Relaxed surfaces of Ge3Ra2Sr4N4 (Ccce)

Miller indices refer to the conventional cell with roughly a = 26.0 Å, b = 7.3 Å, c = 7.3 Å. A slab's termination, or an adsorbate's site, needn't be the most stable one. Unless it was free, the lattice is the bulk crystal's, which may come from another functional.

A (100) slab (6 Ge, 8 N, 4 Ra and 8 Sr atoms), relaxed in r2SCAN:
26
Lattice="7.2984 0 0 0 7.2996 0 0 0 25.2696" pbc="T T F"
Ra 3.649 0 7.985
Ra 0 3.65 7.985
Ge 0 0 8.096
Ge 3.649 3.65 8.096
N 1.036 1.037 9.215
N 4.686 2.613 9.215
N 2.613 4.687 9.215
N 6.262 6.263 9.215
Sr 6.038 1.261 10.768
Sr 2.389 2.389 10.768
Sr 4.91 4.911 10.768
Sr 1.26 6.039 10.768
Ge 3.649 0 12.635
Ge 0 3.65 12.635
Sr 1.26 1.261 14.502
Sr 4.91 2.389 14.502
Sr 2.389 4.911 14.502
Sr 6.038 6.039 14.502
N 6.262 1.037 16.055
N 2.613 2.613 16.055
N 4.686 4.687 16.055
N 1.036 6.263 16.055
Ge 0 0 17.174
Ge 3.649 3.65 17.174
Ra 3.649 0 17.285
Ra 0 3.65 17.285
